Relaxed surfaces of In2Ge2O7 (Fd-3m)

Miller indices refer to the conventional cell with roughly a = 9.7 Å. A slab's termination, or an adsorbate's site, needn't be the most stable one. Unless it was free, the lattice is the bulk crystal's, which may come from another functional.

A (111) slab (8 Ge, 8 In and 28 O atoms), relaxed in r2SCAN with the first 18 atoms held:
44
Lattice="6.8859 0 0 -3.4429 5.9633 0 0 0 24.179" pbc="T T F"
O 3.762 0.184 10.503
O 6.567 0.184 10.503
O 5.164 2.613 10.503
Ge 0 1.988 10.945
Ge 3.443 1.988 10.945
In -1.721 4.969 10.945
Ge 1.721 4.969 10.945
O 1.721 1.363 11.387
O 0.319 3.791 11.387
O 3.124 3.791 11.387
O -0.319 1.803 12.792
O 3.762 1.803 12.792
O 1.721 5.338 12.792
O -1.721 4.969 13.053
In 1.721 0.994 13.756
Ge 5.164 0.994 13.756
In 0 3.976 13.756
In 3.443 3.976 13.756
O 1.721 1.229 7.231
O 0.204 3.858 7.231
O 3.239 3.858 7.231
O 5.164 0.994 7.45
In 3.444 0.001 8.051
In 6.885 0.001 8.051
Ge 1.721 2.982 8.056
In 5.164 2.98 8.051
O -1.721 4.969 8.893
O 0.345 2.187 9.141
O 3.098 2.187 9.141
O 1.721 4.571 9.141
O 1.721 2.982 14.653
O 3.707 0.152 14.811
O 6.622 0.152 14.811
O 5.164 2.677 14.811
Ge 3.502 0.034 16.623
Ge 6.827 0.034 16.623
Ge 5.164 2.914 16.623
O 1.721 0.585 16.659
O -0.354 4.18 16.659
O 3.797 4.18 16.659
In 1.721 2.982 16.855
O -0.346 1.788 17.169
O 3.789 1.788 17.169
O 1.721 5.369 17.169

A (211) slab (24 Ge, 24 In and 84 O atoms), relaxed in r2SCAN with the first 56 atoms held:
132
Lattice="6.8859 0 0 0 16.8669 0 0 0 26.2667" pbc="T T F"
O 3.762 10.281 10.961
O 6.567 10.281 10.961
O 3.762 14.498 10.961
O 6.567 14.498 10.961
In 0 0 11.146
In 3.443 0 11.146
Ge 0 8.433 11.146
Ge 3.443 8.433 11.146
O 0.319 2.369 11.33
O 3.124 2.369 11.33
O 0.319 6.586 11.33
O 3.124 6.586 11.33
O 5.164 7.991 11.771
O 5.164 12.208 11.771
Ge 1.721 5.622 12.139
In 5.164 5.622 12.139
O 1.721 11.947 12.139
In 1.721 14.056 12.139
Ge 5.164 14.056 12.139
O 1.721 16.164 12.139
O 5.164 3.253 12.508
O 5.164 15.903 12.508
O 0.319 4.659 12.949
O 3.124 4.659 12.949
O 0.319 8.876 12.949
O 3.124 8.876 12.949
Ge 0 2.811 13.133
Ge 3.443 2.811 13.133
In 0 11.245 13.133
In 3.443 11.245 13.133
O 3.762 0.964 13.318
O 6.567 0.964 13.318
O 3.762 13.614 13.318
O 6.567 13.614 13.318
O 1.721 2.369 13.759
O 1.721 6.586 13.759
In 1.721 0 14.127
Ge 5.164 0 14.127
O 5.164 6.325 14.127
Ge 1.721 8.433 14.127
In 5.164 8.433 14.127
O 5.164 10.542 14.127
O 1.721 10.281 14.496
O 1.721 14.498 14.496
O 3.762 3.253 14.937
O 6.567 3.253 14.937
O 3.762 15.903 14.937
O 6.567 15.903 14.937
In 0 5.622 15.121
In 3.443 5.622 15.121
Ge 0 14.056 15.121
Ge 3.443 14.056 15.121
O 0.319 7.991 15.305
O 3.124 7.991 15.305
O 0.319 12.208 15.305
O 3.124 12.208 15.305
O 6.635 16.751 6.731
O 2.19 0.69 6.802
O 4.784 9.414 7.107
O 3.311 13.154 7.122
In 3.711 11.212 7.314
O 0.826 14.347 7.473
Ge 1.201 16.129 7.546
O 5.162 6.349 7.854
O 4.577 1.734 8.024
Ge 2.851 1.773 7.97
In 5.121 16.509 8.021
O 1.938 10.34 8.067
O 1.618 6.371 8.205
Ge 5.079 8.082 8.177
In 1.668 8.394 8.449
O 3.053 15.694 8.373
O 2.701 3.479 8.568
O 5.226 14.446 8.624
Ge 3.456 13.944 8.784
O 0.102 3.321 9.019
In 6.835 5.403 9.065
Ge 0.077 14.081 9.119
In 3.307 5.546 9.165
O 6.515 8.284 9.198
O 0.453 16.038 9.241
O 3.697 8.017 9.285
O 3.915 12.024 9.286
O 6.601 12.166 9.311
O 2.02 1.218 9.491
O 1.833 13.486 9.729
In 1.679 11.328 9.974
In 5.213 2.686 10.075
Ge 1.611 2.896 10.141
O 5.147 0.579 10.192
O 5.024 4.855 10.158
Ge 5.25 11.35 10.264
O 1.746 4.672 10.536
O 1.701 8.843 10.556
O 5.188 0.951 15.731
O 5.143 13.646 15.711
Ge 1.807 11.139 16.003
O 1.582 0.768 16.109
Ge 5.054 2.727 16.126
O 1.704 5.044 16.076
In 1.77 2.937 16.19
In 5.122 11.162 16.294
O 5.277 9.004 16.539
O 5.464 4.406 16.775
O 3.895 6.452 17.028
O 3.158 10.323 16.954
O 0.473 10.467 16.983
O 0.253 14.472 16.981
In 6.75 0.077 17.101
Ge 3.52 8.408 17.147
O 3.072 14.205 17.069
In 3.393 0.221 17.201
O 3.545 2.304 17.249
Ge 0.012 8.546 17.488
O 1.781 8.044 17.643
O 6.145 2.145 17.698
In 5.111 14.096 17.818
O 6.494 6.797 17.901
Ge 1.636 14.408 18.088
O 5.061 16.119 18.062
O 1.134 3.89 18.245
In 1.679 5.981 18.247
O 5.38 12.15 18.2
Ge 6.294 3.851 18.296
O 1.72 16.14 18.412
Ge 4.644 6.363 18.723
O 4.268 8.145 18.793
In 0.267 11.28 18.955
O 6.756 9.338 19.15
O 1.341 13.078 19.16
O 5.629 4.931 19.465
O 3.192 5.745 19.54

A (331) slab (20 Ge, 20 In and 70 O atoms), relaxed in r2SCAN with the first 44 atoms held:
110
Lattice="6.8859 0 0 3.4429 15.0074 0 0 0 25.3663" pbc="T T F"
O 5.164 5.484 10.728
Ge 3.443 4.739 10.904
Ge 6.886 4.739 10.904
Ge 5.164 12.243 10.904
In 8.607 12.243 10.904
O 1.721 3.994 11.08
O 3.762 11.131 11.494
O 6.567 11.131 11.494
O 5.164 1.624 11.638
O 1.721 1.185 11.742
In 0 0 12.021
In 3.443 0 12.021
O 3.124 6.246 11.989
O 7.205 6.246 11.989
Ge 1.721 7.504 12.021
In 5.164 7.504 12.021
O 3.124 8.762 12.053
O 7.205 8.762 12.053
O 8.607 13.823 12.3
O 5.164 13.383 12.404
O 3.762 3.876 12.548
O 6.567 3.876 12.548
O 8.607 11.013 12.962
In 1.721 2.765 13.138
Ge 5.164 2.765 13.138
Ge 3.443 10.268 13.138
Ge 6.886 10.268 13.138
O 5.164 9.523 13.314
O 3.762 1.653 13.728
O 6.567 1.653 13.728
O 1.721 7.153 13.872
O 5.164 6.714 13.976
O 3.762 11.775 14.224
O 6.567 11.775 14.224
In 3.443 5.529 14.255
In 6.886 5.529 14.255
Ge 5.164 13.033 14.255
In 8.607 13.033 14.255
O 3.762 14.291 14.287
O 6.567 14.291 14.287
O 1.721 4.344 14.534
O 5.164 3.905 14.638
O 3.124 9.405 14.782
O 7.205 9.405 14.782
O 5.164 5.205 7.225
O 1.721 5.494 7.151
O 3.654 10.544 7.367
O 6.675 10.544 7.367
O 3.81 12.994 7.444
O 6.519 12.994 7.444
In 8.607 11.657 7.511
Ge 5.164 11.625 7.621
In 3.447 4.085 7.716
In 6.882 4.085 7.716
O 5.164 2.558 7.833
O 1.721 2.876 7.786
O 3.233 7.793 8.064
O 7.096 7.793 8.064
Ge 1.721 6.739 8.545
O 1.721 0.003 8.594
In 5.164 6.774 8.557
O 8.607 13.606 8.635
Ge 3.52 14.213 8.737
Ge 6.809 14.213 8.737
O 3.099 5.607 9.307
O 7.229 5.607 9.307
O 5.164 11.211 9.378
In 3.4 9.404 9.483
In 6.929 9.404 9.483
O 8.607 10.732 9.461
O 3.806 0.745 9.604
O 6.523 0.745 9.604
Ge 5.164 2.045 9.607
In 1.721 2.004 9.657
O 3.742 3.202 9.899
O 6.587 3.202 9.899
O 8.607 7.88 10.137
O 5.164 8.362 10.059
O 3.718 13.374 10.343
O 6.611 13.374 10.343
O 1.721 1.492 15.245
In 5.164 8.491 15.227
Ge 3.442 0.714 15.422
Ge 6.887 0.714 15.422
Ge 8.607 8.416 15.408
O 5.164 0.033 15.604
O 3.247 7.151 16.02
O 7.082 7.151 16.02
O 5.164 12.578 16.047
O 8.607 12.192 16.144
In 1.721 3.259 16.444
Ge 5.164 3.437 16.376
O 3.77 2.286 16.488
O 6.558 2.286 16.488
In 3.441 10.998 16.546
In 6.888 10.998 16.546
O 5.164 9.827 16.792
O 3.691 4.637 16.872
O 6.638 4.637 16.872
O 8.607 9.493 16.925
O 3.797 14.844 17.059
O 6.532 14.844 17.059
Ge 5.164 13.585 17.493
In 8.607 13.755 17.537
Ge 3.456 6.291 17.569
Ge 6.872 6.291 17.569
O 1.721 6.115 18.217
O 5.164 6.653 18.17
O 3.646 12.61 18.161
O 6.683 12.61 18.161

A (110) slab (12 Ge, 12 In and 42 O atoms), relaxed in r2SCAN with the first 22 atoms held:
66
Lattice="6.8859 0 0 0 9.7381 0 0 0 23.2667" pbc="T T F"
Ge 0 0 10.613
Ge 3.443 0 10.613
O 1.721 0.766 10.613
O 5.164 3.2 10.613
O 1.721 3.652 10.613
In 0 4.869 10.613
In 3.443 4.869 10.613
O 5.164 6.086 10.613
O 1.721 6.538 10.613
O 5.164 8.972 10.613
O 3.762 1.217 12.015
O 6.567 1.217 12.015
O 0.319 8.521 12.015
O 3.124 8.521 12.015
In 1.721 2.435 12.334
Ge 5.164 2.435 12.334
Ge 1.721 7.304 12.334
In 5.164 7.304 12.334
O 3.762 3.652 12.654
O 6.567 3.652 12.654
O 0.319 6.086 12.654
O 3.124 6.086 12.654
O 1.721 4.647 6.593
O 5.164 5.091 6.593
O 5.164 1.535 7.125
O 1.721 8.203 7.125
O 1.721 1.228 7.168
Ge 0 4.869 7.245
Ge 3.443 4.869 7.245
O 5.164 8.511 7.168
In 0 0 7.314
In 3.443 0 7.314
O 3.646 3.575 8.453
O 6.683 3.575 8.453
O 0.203 6.163 8.453
O 3.24 6.163 8.453
Ge 5.164 2.331 8.801
Ge 1.721 7.407 8.801
In 1.721 2.248 8.969
In 5.164 7.49 8.969
O 3.757 1.221 9.242
O 6.571 1.221 9.242
O 0.314 8.517 9.242
O 3.128 8.517 9.242
O 5.164 1.597 14.034
O 1.721 8.141 14.034
O 1.721 1.21 14.059
O 1.721 4.083 14.062
Ge 0 4.869 14.111
Ge 3.443 4.869 14.111
O 5.164 5.655 14.062
O 5.164 8.528 14.059
In 0 0 14.394
In 3.443 0 14.394
O 3.809 3.661 15.474
O 6.519 3.661 15.474
O 0.366 6.077 15.474
O 3.077 6.077 15.474
Ge 5.164 2.387 15.652
In 1.721 2.55 15.723
In 5.164 7.188 15.723
Ge 1.721 7.351 15.652
O 3.664 1.358 16.172
O 6.665 1.358 16.172
O 0.221 8.38 16.172
O 3.222 8.38 16.172
